Relaxed structures from a DFT study of these cases:
- the reaction Hf(C2H5)* + F* + C2H6(g) → Hf(C2H5)2* + HF(g) at a top Hf atom (originally bonded to already come out onto the surface, 6.3 Å from its site, and has 6 F) on fluorinated monoclinic HfO2(-111), with 18.3 F per nm²
- the reaction Hf(C2H5)2* + 2 F* → Hf vacancy + HfF2(C2H5)2(g) at a top Hf atom (originally bonded to already come out onto the surface, 6.3 Å from its site, and has 6 F) on fluorinated monoclinic HfO2(-111), with 18.3 F per nm²
- the reaction Hf* + 4 F* → Hf vacancy + HfF4(g) at a top Hf atom (originally bonded to already come out onto the surface, 6.3 Å from its site, and has 6 F) on fluorinated monoclinic HfO2(-111), with 18.3 F per nm²
- the reaction Hf* + 4 F* + 2 C2H6(g) → Hf vacancy + HfF2(C2H5)2(g) + 2 HF(g) at a top Hf atom (originally bonded to already come out onto the surface, 6.3 Å from its site, and has 6 F) on fluorinated monoclinic HfO2(-111), with 18.3 F per nm²
- the reaction Hf(C2H5)* + F* + Zn(C2H5)2(g) → Hf(C2H5)2* + ZnF(C2H5)(g) at a top Hf atom (originally bonded to already come out onto the surface, 6.3 Å from its site, and has 6 F) on fluorinated monoclinic HfO2(-111), with 18.3 F per nm²
- the reaction Hf* + 4 F* + 2 Zn(C2H5)2(g) → Hf vacancy + HfF2(C2H5)2(g) + 2 ZnF(C2H5)(g) at a top Hf atom (originally bonded to already come out onto the surface, 6.3 Å from its site, and has 6 F) on fluorinated monoclinic HfO2(-111), with 18.3 F per nm²
- a top Hf atom (originally bonded to already come out onto the surface, 6.3 Å from its site, and has 6 F) carrying 1 C2H5 (the surface has 1 F fewer) on fluorinated monoclinic HfO2(-111), with 18.3 F per nm²
- a top Hf atom (originally bonded to already come out onto the surface, 6.3 Å from its site, and has 6 F) carrying 2 C2H5 (the surface has 2 F fewer) on fluorinated monoclinic HfO2(-111), with 18.3 F per nm²

They can include metastable forms and reference structures, such as a clean host or a free molecule. Learned potentials proposed many of the starting structures, and made any amorphous part.

A slab (4 C, 46 F, 10 H, 36 Hf and 48 O atoms), relaxed in r2SCAN+rVV10 with the first 48 atoms held:
144
Lattice="11.8704 0 0 -4.9449 11.0328 0 0 0 30" pbc="T T F"
F 9.338 1.95 6.002
F 3.736 5.632 6
F -1.868 9.308 6
F 6.496 1.331 6.55
F 0.893 5.012 6.549
F 7.156 8.689 6.55
F 2.478 2.904 6.79
F 8.741 6.584 6.793
F 3.136 10.257 6.793
F -0.059 2.375 6.91
F 6.208 6.051 6.912
F 0.603 9.726 6.913
F 7.902 3.656 7.112
F 2.297 7.333 7.113
F -3.308 11.009 7.113
F 10.588 0.273 7.436
F 4.982 3.952 7.436
F -0.624 7.63 7.437
O 4.238 0.622 7.831
Hf 9.644 2.478 7.787
O -1.368 4.301 7.831
Hf 4.039 6.155 7.787
O 4.898 7.978 7.832
Hf -1.566 9.832 7.787
Hf 6.326 0.195 8.047
Hf 0.721 3.875 8.045
Hf 6.986 7.552 8.046
Hf 3.796 2.488 8.232
Hf -1.809 6.166 8.234
Hf 4.457 9.844 8.233
F 8.348 0.873 8.5
F 2.743 4.551 8.499
F -2.862 8.229 8.502
Hf 0.484 0.349 8.714
Hf 6.749 4.027 8.713
Hf 1.143 7.705 8.713
F 1.806 2.053 8.871
O 5.873 2.157 8.941
F 8.072 5.729 8.873
O 0.267 5.835 8.941
F 2.467 9.407 8.875
O 6.533 9.512 8.942
O -0.677 2.062 9.205
O 5.588 5.74 9.205
O -0.017 9.419 9.206
O 8.494 3.226 9.455
O 2.889 6.904 9.455
O -2.716 10.583 9.456
O 3.797 2.884 10.191
O -1.788 6.594 10.165
O 4.469 10.296 10.172
O 6.6 0.19 10.498
O 1.009 3.864 10.522
O 7.259 7.555 10.48
O 0.219 0.276 10.797
O 6.477 3.93 10.818
O 0.882 7.623 10.819
Hf 5.494 1.98 11.116
Hf -0.116 5.659 11.12
Hf 6.135 9.336 11.099
Hf -0.279 2.308 11.245
O 4.864 7.775 11.235
O 4.203 0.421 11.311
O -1.388 4.08 11.277
Hf 5.98 5.992 11.291
Hf 0.396 9.671 11.307
Hf 8.533 3.493 11.524
O 4.021 5.357 11.526
Hf 2.935 7.159 11.487
Hf -2.672 10.84 11.486
O 9.663 1.696 11.612
O -1.565 9.054 11.578
Hf -2.847 7.457 11.717
Hf 8.385 0.099 11.771
Hf 2.786 3.777 11.784
O 8.025 5.54 11.984
O 2.463 9.207 12.035
O 1.755 1.824 12.069
O 7.228 1.884 12.316
O 1.644 5.598 12.325
O -3.975 9.292 12.272
O -1.207 6.493 12.629
O 4.501 2.867 12.715
O 5.125 10.194 12.659
F -0.194 2.65 13.346
O 5.976 6.274 13.329
O 0.523 10.047 13.339
O 8.653 3.673 13.601
O 3.271 7.337 13.572
O -2.368 10.956 13.708
O 2.387 3.675 13.9
O -3.274 7.333 13.85
F 0.718 7.526 13.93
O 8.057 0.013 13.97
Hf 7.652 5.393 14.109
Hf 1.449 1.726 14.197
Hf 2.181 9.088 14.158
O 0.218 0.139 14.401
Hf -3.543 9.331 14.435
Hf 7.697 2.108 14.496
F 0.015 5.164 14.473
Hf 1.996 5.725 14.504
F 6.24 8.731 14.526
F 5.682 1.359 14.748
F 9.77 1.702 14.747
Hf 4.471 3.398 14.744
O 6.429 3.792 14.72
Hf -1.262 6.868 14.675
Hf 5.2 10.77 14.709
O -1.54 8.874 14.832
O 4.01 5.317 14.913
Hf 4.91 7.097 15.043
Hf -0.626 10.672 14.953
F 3.376 1.605 15.087
F 3.999 9.092 15.247
F 9.281 5.515 15.435
F 6.742 6.331 15.71
F 2.303 7.407 15.715
F 1.144 9.826 15.749
F 1.171 2.374 16.05
F 1.789 4.89 16.306
F -0.327 6.908 16.339
F -3.818 9.193 16.299
F 7.741 1.882 16.377
H -1.106 3.701 16.513
F 5.409 10.691 16.585
F 3.917 3.314 16.677
F -1.083 10.776 16.788
F 4.727 7.196 16.911
H 0.994 0.219 17.533
H 10.637 2.262 17.518
C -1.237 3.355 17.543
H 9.633 3.664 17.863
Hf 1.951 3.486 17.969
C -0.135 3.903 18.455
H -0.216 4.997 18.533
C 1.086 0.457 18.593
H 3.161 1.097 18.628
H 0.103 0.799 18.925
C 2.168 1.507 18.851
H -3.654 10.543 19.101
F 2.82 4.545 19.252
H -0.276 3.53 19.482
H 2.201 1.753 19.926

A slab (4 C, 46 F, 10 H, 36 Hf and 48 O atoms), relaxed in r2SCAN+rVV10 with the first 48 atoms held:
144
Lattice="11.8704 0 0 -4.9449 11.0328 0 0 0 30" pbc="T T F"
F 9.338 1.95 6.002
F 3.736 5.632 6
F -1.868 9.308 6
F 6.496 1.331 6.55
F 0.893 5.012 6.549
F 7.156 8.689 6.55
F 2.478 2.904 6.79
F 8.741 6.584 6.793
F 3.136 10.257 6.793
F -0.059 2.375 6.91
F 6.208 6.051 6.912
F 0.603 9.726 6.913
F 7.902 3.656 7.112
F 2.297 7.333 7.113
F -3.308 11.009 7.113
F 10.588 0.273 7.436
F 4.982 3.952 7.436
F -0.624 7.63 7.437
O 4.238 0.622 7.831
Hf 9.644 2.478 7.787
O -1.368 4.301 7.831
Hf 4.039 6.155 7.787
O 4.898 7.978 7.832
Hf -1.566 9.832 7.787
Hf 6.326 0.195 8.047
Hf 0.721 3.875 8.045
Hf 6.986 7.552 8.046
Hf 3.796 2.488 8.232
Hf -1.809 6.166 8.234
Hf 4.457 9.844 8.233
F 8.348 0.873 8.5
F 2.743 4.551 8.499
F -2.862 8.229 8.502
Hf 0.484 0.349 8.714
Hf 6.749 4.027 8.713
Hf 1.143 7.705 8.713
F 1.806 2.053 8.871
O 5.873 2.157 8.941
F 8.072 5.729 8.873
O 0.267 5.835 8.941
F 2.467 9.407 8.875
O 6.533 9.512 8.942
O -0.677 2.062 9.205
O 5.588 5.74 9.205
O -0.017 9.419 9.206
O 8.494 3.226 9.455
O 2.889 6.904 9.455
O -2.716 10.583 9.456
O 3.787 2.895 10.177
O -1.813 6.576 10.174
O 4.481 10.278 10.176
O 6.598 0.196 10.466
O 0.966 3.809 10.466
O 7.286 7.561 10.508
O 0.226 0.261 10.81
O 6.486 3.932 10.807
O 0.854 7.638 10.807
Hf 5.499 1.967 11.048
Hf -0.099 5.641 11.083
Hf 6.16 9.318 11.1
Hf -0.298 2.291 11.248
O 4.89 7.766 11.237
O 4.199 0.432 11.277
O -1.388 4.069 11.336
Hf 5.966 5.983 11.298
Hf 0.367 9.67 11.316
Hf 8.529 3.492 11.53
O 4.039 5.348 11.513
Hf 2.913 7.131 11.508
Hf -2.669 10.837 11.515
O 9.628 1.687 11.575
O -1.583 9.043 11.569
Hf 8.357 0.101 11.725
Hf 2.723 3.833 11.757
Hf -2.857 7.46 11.751
O 7.998 5.535 12.042
O 2.415 9.223 11.985
O 1.739 1.836 12.105
O 1.656 5.589 12.114
O 7.208 1.887 12.3
O -3.969 9.286 12.367
O 4.519 2.916 12.618
O -1.182 6.5 12.631
O 5.135 10.218 12.649
F -0.275 2.444 13.354
O 5.881 6.114 13.393
O 0.45 10.03 13.372
O 3.424 7.478 13.528
O 8.682 3.627 13.635
O -2.276 10.98 13.651
O 2.429 3.653 13.883
O -3.236 7.301 13.884
O 3.105 11.022 13.906
F 0.793 7.496 13.997
Hf 2.158 9.06 14.073
Hf 1.457 1.661 14.196
Hf 7.668 5.365 14.153
F 0.095 4.983 14.267
O 0.209 0.056 14.448
Hf 7.708 2.043 14.473
Hf 4.523 3.255 14.521
F 6.138 8.635 14.46
F 5.599 1.321 14.584
Hf -1.115 6.768 14.592
Hf -3.514 9.311 14.57
Hf 5.173 10.611 14.63
O 6.448 3.706 14.696
F 9.744 1.537 14.94
Hf 4.724 6.887 14.995
O -1.484 8.713 15.003
Hf -0.666 10.589 15.128
F 3.328 1.783 15.34
O 3.973 5.029 15.283
F 3.837 9.131 15.345
F 9.395 5.485 15.433
Hf 1.781 5.029 15.497
F 0.93 2.911 15.702
F 6.649 6.148 15.736
F 1.108 9.539 15.74
F 2.586 6.931 15.8
F -2.654 10.653 15.987
F 0.148 6.294 16.193
F 7.745 8.61 16.335
F 7.584 1.776 16.352
F 5.679 10.29 16.576
F 5.068 7.628 16.835
F 4.673 0.22 16.865
F 2.062 4.526 17.273
H 0.494 1.104 17.454
H 2.974 9.274 17.819
Hf 6.354 8.932 18.159
H 3.549 10.905 18.156
C 0.398 0.935 18.53
C 3.328 9.937 18.613
H -3.157 10.301 18.625
H 11.238 1.185 18.796
C -4.199 10.522 18.894
H 1.046 1.667 19.022
F 7.112 7.446 19.043
C 4.551 9.35 19.328
H 2.482 10.094 19.288
H 4.277 8.406 19.824
H -4.242 10.394 19.989
H 4.865 10.021 20.142

A slab (4 C, 46 F, 10 H, 36 Hf and 48 O atoms), relaxed in r2SCAN+rVV10 with the first 48 atoms held:
144
Lattice="11.8704 0 0 -4.9449 11.0328 0 0 0 30" pbc="T T F"
F 9.338 1.95 6.002
F 3.736 5.632 6
F -1.868 9.308 6
F 6.496 1.331 6.55
F 0.893 5.012 6.549
F 7.156 8.689 6.55
F 2.478 2.904 6.79
F 8.741 6.584 6.793
F 3.136 10.257 6.793
F -0.059 2.375 6.91
F 6.208 6.051 6.912
F 0.603 9.726 6.913
F 7.902 3.656 7.112
F 2.297 7.333 7.113
F -3.308 11.009 7.113
F 10.588 0.273 7.436
F 4.982 3.952 7.436
F -0.624 7.63 7.437
O 4.238 0.622 7.831
Hf 9.644 2.478 7.787
O -1.368 4.301 7.831
Hf 4.039 6.155 7.787
O 4.898 7.978 7.832
Hf -1.566 9.832 7.787
Hf 6.326 0.195 8.047
Hf 0.721 3.875 8.045
Hf 6.986 7.552 8.046
Hf 3.796 2.488 8.232
Hf -1.809 6.166 8.234
Hf 4.457 9.844 8.233
F 8.348 0.873 8.5
F 2.743 4.551 8.499
F -2.862 8.229 8.502
Hf 0.484 0.349 8.714
Hf 6.749 4.027 8.713
Hf 1.143 7.705 8.713
F 1.806 2.053 8.871
O 5.873 2.157 8.941
F 8.072 5.729 8.873
O 0.267 5.835 8.941
F 2.467 9.407 8.875
O 6.533 9.512 8.942
O -0.677 2.062 9.205
O 5.588 5.74 9.205
O -0.017 9.419 9.206
O 8.494 3.226 9.455
O 2.889 6.904 9.455
O -2.716 10.583 9.456
O 3.787 2.895 10.178
O -1.814 6.576 10.174
O 4.481 10.278 10.175
O 6.599 0.196 10.467
O 0.966 3.81 10.467
O 7.285 7.561 10.508
O 0.226 0.261 10.81
O 6.486 3.932 10.806
O 0.854 7.637 10.807
Hf 5.499 1.966 11.048
Hf -0.099 5.641 11.083
Hf 6.16 9.318 11.101
Hf -0.297 2.291 11.249
O 4.89 7.765 11.236
O 4.2 0.432 11.278
O -1.388 4.07 11.336
Hf 5.965 5.983 11.296
Hf 0.367 9.67 11.317
Hf 8.53 3.493 11.529
O 4.038 5.349 11.512
Hf 2.912 7.131 11.506
Hf -2.669 10.837 11.516
O 9.629 1.687 11.578
O -1.583 9.043 11.569
Hf 8.358 0.099 11.725
Hf 2.722 3.832 11.758
Hf -2.858 7.461 11.751
O 7.996 5.536 12.042
O 2.415 9.221 11.985
O 1.741 1.836 12.106
O 1.655 5.589 12.116
O 7.21 1.887 12.3
O -3.969 9.286 12.366
O 4.52 2.92 12.618
O -1.182 6.5 12.631
O 5.134 10.215 12.647
F -0.27 2.449 13.354
O 5.877 6.112 13.393
O 0.449 10.027 13.373
O 3.427 7.479 13.528
O 8.681 3.631 13.635
O -2.273 10.98 13.652
O 2.428 3.654 13.885
O -3.236 7.301 13.885
O 3.105 11.019 13.906
F 0.794 7.493 13.998
Hf 2.158 9.06 14.074
Hf 1.458 1.659 14.199
Hf 7.668 5.366 14.152
F 0.091 4.979 14.272
O 0.21 0.055 14.442
Hf 7.707 2.042 14.47
Hf 4.525 3.256 14.52
F 6.132 8.632 14.461
F 5.6 1.322 14.574
Hf -1.117 6.769 14.592
Hf -3.512 9.314 14.573
Hf 5.174 10.612 14.632
O 6.45 3.706 14.702
F 9.745 1.541 14.926
Hf 4.724 6.888 14.988
O -1.482 8.714 15.003
Hf -0.665 10.59 15.13
F 3.332 1.784 15.338
O 3.975 5.031 15.282
F 9.39 5.489 15.44
F 3.832 9.13 15.355
Hf 1.78 5.03 15.495
F 0.935 2.899 15.712
F 6.644 6.15 15.734
F 1.109 9.535 15.742
F 2.589 6.929 15.799
F -2.651 10.657 15.988
F 0.146 6.295 16.194
F 7.588 1.761 16.346
F 7.747 8.619 16.331
F 5.673 10.302 16.569
F 5.074 7.634 16.844
F 4.694 0.234 16.856
F 2.061 4.535 17.273
H 2.89 9.302 18.038
Hf 6.315 8.845 18.168
H 7.681 6.43 18.256
H 3.155 7.724 18.766
F -4.326 10.082 18.887
C 7.085 6.97 19.004
C 3.186 8.798 18.962
H 6.199 6.337 19.175
C 4.576 9.251 19.424
H 2.408 9.016 19.7
H 4.569 10.326 19.652
H -3.075 7.698 20.148
C 7.879 7.126 20.309
H 4.833 8.765 20.382
H 8.165 6.164 20.743
H 7.305 7.661 21.07

A molecule (4 C, 2 F, 10 H and 1 Hf atoms), relaxed in r2SCAN+rVV10:
17
pbc="F F F"
Hf -1.225 0.358 -0.882
F -1.94 -0.86 -2.146
F -2.086 2.041 -0.746
C -1.222 -0.65 1.061
C -0.243 -1.835 1.016
H -2.231 -1.003 1.308
H -0.945 0.051 1.859
H -0.504 -2.547 0.228
H -0.229 -2.397 1.954
H 0.784 -1.51 0.829
C 0.888 0.739 -1.305
C 1.51 1.472 -0.105
H 0.999 1.341 -2.216
H 1.417 -0.203 -1.5
H 1.004 2.42 0.097
H 2.567 1.706 -0.265
H 1.456 0.876 0.81

A molecule (4 C, 2 F, 10 H and 1 Hf atoms), relaxed in r2SCAN+rVV10:
17
pbc="F F F"
Hf -0.151 -0.325 -0.551
F -0.488 -2.192 -0.536
F -0.268 0.562 -2.224
C -1.561 0.628 0.82
C -3.018 0.471 0.362
H -1.3 1.692 0.911
H -1.425 0.2 1.822
H -3.308 -0.581 0.295
H -3.18 0.915 -0.623
H -3.724 0.951 1.046
C 1.855 0.006 0.251
C 2.946 -0.628 -0.624
H 1.899 -0.398 1.272
H 2.022 1.088 0.35
H 2.938 -0.217 -1.637
H 2.812 -1.709 -0.712
H 3.95 -0.464 -0.223
